Relaxed surfaces of Ba6Ga2O (P21/c)

Miller indices refer to the conventional cell with roughly a = 7.8 Å, b = 8.2 Å, c = 13.6 Å, beta = 124.4°. A slab's termination, or an adsorbate's site, needn't be the most stable one. Unless it was free, the lattice is the bulk crystal's, which may come from another functional.

A (10-4) slab with N added as an adsorbate (36 Ba, 12 Ga, 1 N and 6 O atoms, net moment 1.9 μB), relaxed in RPBE with the first 36 atoms held:
55
Lattice="8.3898 0 0 0 26.2111 0 0 0 24.5601" pbc="T T F"
Ba 8.129 5.058 6.789
Ba 4.455 18.163 6.789
Ba 6.49 0.315 7.341
Ga 5.195 3.461 7.278
Ba 6.925 9.733 7.271
Ba 6.095 13.42 7.341
Ga 7.389 16.566 7.278
Ba 5.66 22.839 7.271
Ba 2.353 10.529 7.548
Ba 1.842 23.634 7.548
O 0.002 12.066 7.824
O 4.193 25.171 7.824
Ba 2.766 1.282 7.969
Ba 1.429 14.388 7.969
Ba 3.943 6.449 8.285
Ba 0.252 19.554 8.285
Ga 0.688 7.632 8.667
Ga 3.507 20.738 8.667
Ga 4.851 10.62 10.057
Ga 7.733 23.725 10.057
Ba 8.176 11.659 10.381
Ba 4.409 24.764 10.381
Ba 5.723 3.7 10.622
Ba 6.862 16.806 10.622
Ba 1.753 4.482 10.978
O 4.195 6.033 11.03
Ba 2.442 17.588 10.978
O 0 19.138 11.03
Ba 6.637 7.583 11.082
Ba 5.948 20.688 11.082
Ba 2.667 8.365 11.438
Ba 1.528 21.471 11.438
Ba 0.214 0.406 11.679
Ba 3.981 13.512 11.679
Ga 3.538 1.445 12.003
Ga 0.656 14.551 12.003
Ga 7.697 3.972 13.291
Ga 4.894 17.705 13.342
N 6.254 7.731 13.662
Ba 8.113 18.744 13.749
Ba 4.532 5.91 13.824
Ba 5.787 10.023 14.158
Ba 7.13 23.916 14.182
O 0.273 26.007 14.239
O 4.003 13.645 14.321
Ba 5.793 1.582 14.51
Ba 6.384 14.6 14.535
Ba 2.522 24.733 14.603
Ga 2.57 8.803 14.787
Ba 2.032 12.072 14.792
Ba 2.65 15.745 14.795
Ga 1.081 21.638 14.839
Ba 1.389 2.09 14.935
Ba 8.158 6.845 14.988
Ba 4.055 20.21 15.319

A (10-4) slab with N added as an adsorbate (36 Ba, 12 Ga, 1 N and 6 O atoms, net moment 0.3 μB), relaxed in RPBE with the first 36 atoms held:
55
Lattice="8.3898 0 0 0 26.2111 0 0 0 24.5601" pbc="T T F"
Ba 8.129 5.058 6.789
Ba 4.455 18.163 6.789
Ba 6.49 0.315 7.341
Ga 5.195 3.461 7.278
Ba 6.925 9.733 7.271
Ba 6.095 13.42 7.341
Ga 7.389 16.566 7.278
Ba 5.66 22.839 7.271
Ba 2.353 10.529 7.548
Ba 1.842 23.634 7.548
O 0.002 12.066 7.824
O 4.193 25.171 7.824
Ba 2.766 1.282 7.969
Ba 1.429 14.388 7.969
Ba 3.943 6.449 8.285
Ba 0.252 19.554 8.285
Ga 0.688 7.632 8.667
Ga 3.507 20.738 8.667
Ga 4.851 10.62 10.057
Ga 7.733 23.725 10.057
Ba 8.176 11.659 10.381
Ba 4.409 24.764 10.381
Ba 5.723 3.7 10.622
Ba 6.862 16.806 10.622
Ba 1.753 4.482 10.978
O 4.195 6.033 11.03
Ba 2.442 17.588 10.978
O 0 19.138 11.03
Ba 6.637 7.583 11.082
Ba 5.948 20.688 11.082
Ba 2.667 8.365 11.438
Ba 1.528 21.471 11.438
Ba 0.214 0.406 11.679
Ba 3.981 13.512 11.679
Ga 3.538 1.445 12.003
Ga 0.656 14.551 12.003
Ga 4.888 17.373 13.32
Ga 7.707 4.541 13.372
Ba 8.087 18.711 13.724
Ba 4.465 5.654 13.759
Ba 6.216 23.679 13.772
Ba 5.59 10.775 14.092
N 6.81 21.13 14.074
O 4.164 13.089 14.245
O 0.03 0.385 14.304
Ba 6.568 14.6 14.499
Ba 6.122 1.554 14.566
Ba 1.861 11.742 14.702
Ga 0.162 21.773 14.706
Ba 1.537 2.469 14.774
Ga 3.178 8.61 14.805
Ba 2.76 15.402 14.849
Ba 1.729 24.824 14.864
Ba 4.563 20.251 14.984
Ba 0.238 7.071 15.298

A (10-4) slab with N added as an adsorbate (36 Ba, 12 Ga, 1 N and 6 O atoms, net moment 1 μB), relaxed in RPBE with the first 36 atoms held:
55
Lattice="8.3898 0 0 0 26.2111 0 0 0 24.5601" pbc="T T F"
Ba 8.129 5.058 6.789
Ba 4.455 18.163 6.789
Ba 6.49 0.315 7.341
Ga 5.195 3.461 7.278
Ba 6.925 9.733 7.271
Ba 6.095 13.42 7.341
Ga 7.389 16.566 7.278
Ba 5.66 22.839 7.271
Ba 2.353 10.529 7.548
Ba 1.842 23.634 7.548
O 0.002 12.066 7.824
O 4.193 25.171 7.824
Ba 2.766 1.282 7.969
Ba 1.429 14.388 7.969
Ba 3.943 6.449 8.285
Ba 0.252 19.554 8.285
Ga 0.688 7.632 8.667
Ga 3.507 20.738 8.667
Ga 4.851 10.62 10.057
Ga 7.733 23.725 10.057
Ba 8.176 11.659 10.381
Ba 4.409 24.764 10.381
Ba 5.723 3.7 10.622
Ba 6.862 16.806 10.622
Ba 1.753 4.482 10.978
O 4.195 6.033 11.03
Ba 2.442 17.588 10.978
O 0 19.138 11.03
Ba 6.637 7.583 11.082
Ba 5.948 20.688 11.082
Ba 2.667 8.365 11.438
Ba 1.528 21.471 11.438
Ba 0.214 0.406 11.679
Ba 3.981 13.512 11.679
Ga 3.538 1.445 12.003
Ga 0.656 14.551 12.003
Ga 7.682 4.252 13.356
Ga 4.885 17.644 13.364
Ba 4.382 5.601 13.77
Ba 8.14 18.766 13.772
Ba 5.841 10.994 14.043
N 2.606 7.382 14.058
Ba 7.024 23.882 14.115
O 0.041 26.173 14.243
O 4.272 13.225 14.264
Ba 5.975 1.489 14.5
Ba 6.539 14.785 14.549
Ba 2.003 11.926 14.68
Ba 2.376 24.811 14.676
Ba 2.742 15.584 14.78
Ga 1.045 21.707 14.811
Ba 1.4 2.214 14.869
Ga 3.476 8.826 14.867
Ba 0.398 7.01 15.031
Ba 3.967 20.154 15.312

A (10-4) slab (36 Ba, 12 Ga and 6 O atoms, net moment 0.8 μB), relaxed in RPBE with the first 36 atoms held:
54
Lattice="8.3898 0 0 0 26.2111 0 0 0 24.5601" pbc="T T F"
Ba 8.129 5.058 6.789
Ba 4.455 18.163 6.789
Ba 6.49 0.315 7.341
Ga 5.195 3.461 7.278
Ba 6.925 9.733 7.271
Ba 6.095 13.42 7.341
Ga 7.389 16.566 7.278
Ba 5.66 22.839 7.271
Ba 2.353 10.529 7.548
Ba 1.842 23.634 7.548
O 0.002 12.066 7.824
O 4.193 25.171 7.824
Ba 2.766 1.282 7.969
Ba 1.429 14.388 7.969
Ba 3.943 6.449 8.285
Ba 0.252 19.554 8.285
Ga 0.688 7.632 8.667
Ga 3.507 20.738 8.667
Ga 4.851 10.62 10.057
Ga 7.733 23.725 10.057
Ba 8.176 11.659 10.381
Ba 4.409 24.764 10.381
Ba 5.723 3.7 10.622
Ba 6.862 16.806 10.622
Ba 1.753 4.482 10.978
O 4.195 6.033 11.03
Ba 2.442 17.588 10.978
O 0 19.138 11.03
Ba 6.637 7.583 11.082
Ba 5.948 20.688 11.082
Ba 2.667 8.365 11.438
Ba 1.528 21.471 11.438
Ba 0.214 0.406 11.679
Ba 3.981 13.512 11.679
Ga 3.538 1.445 12.003
Ga 0.656 14.551 12.003
Ga 7.703 4.443 13.392
Ga 4.886 17.544 13.39
Ba 4.45 5.623 13.778
Ba 8.133 18.729 13.778
Ba 5.618 10.785 14.097
Ba 6.976 23.894 14.103
O 0.007 -0.001 14.234
O 4.204 13.099 14.233
Ba 6.034 1.548 14.501
Ba 6.548 14.644 14.507
Ba 1.9 11.765 14.717
Ba 2.308 24.869 14.711
Ba 1.465 2.343 14.79
Ga 3.182 8.613 14.789
Ba 2.725 15.454 14.782
Ga 1.012 21.716 14.791
Ba 0.257 7.013 15.276
Ba 3.928 20.104 15.269

A (010) slab (24 Ba, 8 Ga and 4 O atoms, net moment 4.1 μB), relaxed in r2SCAN:
36
Lattice="7.7196 0 0 -0.0274 11.1462 0 0 0 31.3881" pbc="T T F"
Ba 7.17 0.091 8.154
Ba 6.448 5.401 8.411
Ba 3.187 3.19 9.073
Ba 4.023 8.076 9.572
O 4.104 5.457 9.71
Ga 7.334 8.399 10.038
Ga 7.63 2.799 10.182
Ba 1.621 5.998 11.326
Ba 1.592 10.762 11.546
Ba 5.552 0.595 11.993
Ba 5.248 5.041 12.021
Ga 3.486 8.294 13.136
Ba 0.73 2.649 13.564
Ba 6.828 8.529 13.592
O 7.681 0.04 13.653
Ga 3.957 2.722 14.182
Ba 2.022 10.515 15.289
Ba 2.239 6.144 15.524
Ba 6.113 0.571 15.864
Ba 5.895 4.942 16.099
Ga 0.084 8.295 17.206
O 3.807 5.613 17.736
Ba 2.982 2.956 17.796
Ba 4.576 8.222 17.824
Ga 7.36 2.721 18.252
Ba 1.678 6.168 19.396
Ba 1.374 10.615 19.367
Ba 5.465 5.189 19.842
Ba 5.495 0.425 20.062
Ga 3.757 8.372 21.206
Ga 3.488 2.826 21.35
O 0.231 11.03 21.679
Ba 0.177 2.503 21.816
Ba 7.034 8.764 22.315
Ba 2.574 10.974 22.977
Ba 3.297 5.664 23.234

A (10-4) slab (48 Ba, 16 Ga and 8 O atoms, net moment 16.7 μB), relaxed in r2SCAN:
72
Lattice="8.0746 0 0 0 25.7261 0 0 0 27.7051" pbc="T T F"
Ba 4.318 5.707 8.042
Ba 7.793 18.571 8.042
Ba 5.594 10.564 8.487
Ba 6.518 23.427 8.487
Ba 6.004 1.335 8.634
Ga 7.621 4.361 8.557
Ba 1.988 11.23 8.559
Ba 6.108 14.198 8.634
Ga 4.491 17.224 8.557
Ba 2.05 24.093 8.559
O 4.05 12.698 9.1
O 8.062 25.561 9.1
Ba 0.296 7.387 9.396
Ba 3.742 20.251 9.396
Ba 1.625 2.02 9.549
Ba 2.413 14.883 9.549
Ga 3.581 8.322 9.846
Ga 0.456 21.185 9.846
Ga 7.696 11.547 10.946
Ga 4.416 24.41 10.946
Ba 4.325 12.331 11.696
Ba 7.787 25.194 11.696
Ba 6.589 4.644 11.773
Ba 5.523 17.507 11.773
Ba 2.368 5.434 12
Ba 1.669 18.297 12
O 0.087 7.021 12.088
O 3.95 19.884 12.088
Ba 5.872 8.46 12.238
Ba 6.24 21.323 12.238
Ba 1.545 9.287 12.46
Ba 2.492 22.15 12.46
Ba 3.982 1.406 12.842
Ba 0.056 14.27 12.842
Ga 0.653 2.398 13.103
Ga 3.384 15.261 13.103
Ga 4.69 5.611 14.602
Ga 7.421 18.474 14.602
Ba 8.019 6.603 14.863
Ba 4.093 19.466 14.863
Ba 6.529 11.585 15.245
Ba 5.582 24.448 15.245
Ba 2.202 12.412 15.467
Ba 1.835 25.275 15.467
O 4.124 0.988 15.617
O 7.988 13.852 15.617
Ba 6.405 2.575 15.705
Ba 5.706 15.438 15.705
Ba 2.552 3.365 15.932
Ba 1.485 16.228 15.932
Ba 3.749 8.541 16.009
Ba 0.288 21.404 16.009
Ga 0.379 9.326 16.759
Ga 3.659 22.189 16.759
Ga 4.493 12.551 17.859
Ga 7.619 25.414 17.859
Ba 5.662 5.99 18.156
Ba 6.45 18.853 18.156
Ba 4.333 0.622 18.309
Ba 7.779 13.485 18.309
O 4.025 8.174 18.605
O 0.012 21.037 18.605
Ga 3.584 3.648 19.148
Ba 1.967 6.674 19.071
Ba 6.087 9.643 19.146
Ga 0.454 16.511 19.148
Ba 2.071 19.537 19.071
Ba 6.025 22.506 19.146
Ba 2.481 10.308 19.218
Ba 1.557 23.171 19.218
Ba 0.281 2.302 19.663
Ba 3.756 15.165 19.663

A (001) slab (24 Ba, 8 Ga and 4 O atoms, net moment 8 μB), relaxed in r2SCAN:
36
Lattice="8.0746 0 0 0 15.4392 0 0 0 26.9462" pbc="T T F"
Ba 1.613 5.485 8.467
Ba 5.594 6.366 8.497
Ba 5.64 14.126 8.452
O 7.828 14.878 8.486
Ba 1.367 13.181 8.649
Ba 0.29 1.275 9.993
Ba 0.288 8.601 10.418
Ga 7.461 4.513 10.653
Ga 3.431 7.358 10.741
Ba 4.316 3.11 10.793
Ga 3.451 15.232 10.808
Ba 4.213 10.659 10.872
Ga 7.474 11.649 10.928
Ba 5.627 13.765 12.81
Ba 1.735 5.319 12.927
Ba 1.745 13.036 12.89
Ba 5.555 6.112 12.989
O 4.037 3.846 13.473
O 4.037 11.566 13.473
Ba 2.52 1.58 13.957
Ba 6.339 2.373 14.019
Ba 2.448 9.367 14.137
Ba 6.33 10.096 14.057
Ga 0.601 11.482 16.019
Ga 4.624 7.899 16.139
Ba 3.862 12.472 16.074
Ga 4.644 0.334 16.205
Ba 3.758 4.582 16.153
Ga 0.613 3.179 16.293
Ba 7.786 14.53 16.528
Ba 7.784 6.417 16.953
Ba 6.707 9.95 18.297
Ba 2.481 1.326 18.449
Ba 6.462 2.207 18.48
O 0.247 8.253 18.461
Ba 2.434 9.006 18.494

A (11-1) slab (24 Ba, 8 Ga and 4 O atoms, net moment 3.6 μB), relaxed in r2SCAN with the first 14 atoms held:
36
Lattice="11.1462 0 0 0.0189 11.171 0 0 0 26.9419" pbc="T T F"
Ga 8.397 1.904 11.442
Ba 5.02 5.746 11.371
Ba 10.576 10.263 11.351
Ga 8.369 7.752 11.717
Ba 8.226 4.657 13.315
Ba 0.6 2.16 13.462
Ba 4.994 2.45 13.48
Ba 2.662 9.999 13.548
O 5.602 5.084 14.005
O 0.038 10.669 14.005
Ba 8.541 0.169 14.463
Ba 6.209 7.717 14.53
Ba 10.603 8.007 14.548
Ba 2.977 5.511 14.696
Ba 5.365 8.934 7.832
Ba 2.264 5.591 8.103
Ba 9.029 6.607 8.683
O 5.245 11.148 8.763
Ba 6.072 2.307 8.894
O 11.1 5.334 8.925
Ba 2.77 0.201 9.121
Ba 10.663 2.888 9.172
Ga 2.98 8.298 10.464
Ga 2.741 3.091 10.898
Ba 6.223 10.306 11.113
Ba 0.659 5.968 11.34
Ga 2.502 2.699 16.379
Ga 3.256 8.429 16.383
Ba 0.637 10.905 16.729
Ba 6.069 4.397 16.821
Ga 8.999 6.285 16.751
Ba 4.629 0.266 17.323
Ga 7.964 0.942 17.499
Ba 10.261 3.334 17.65
Ba 1.343 6.55 18.174
Ba 7.899 8.83 18.389
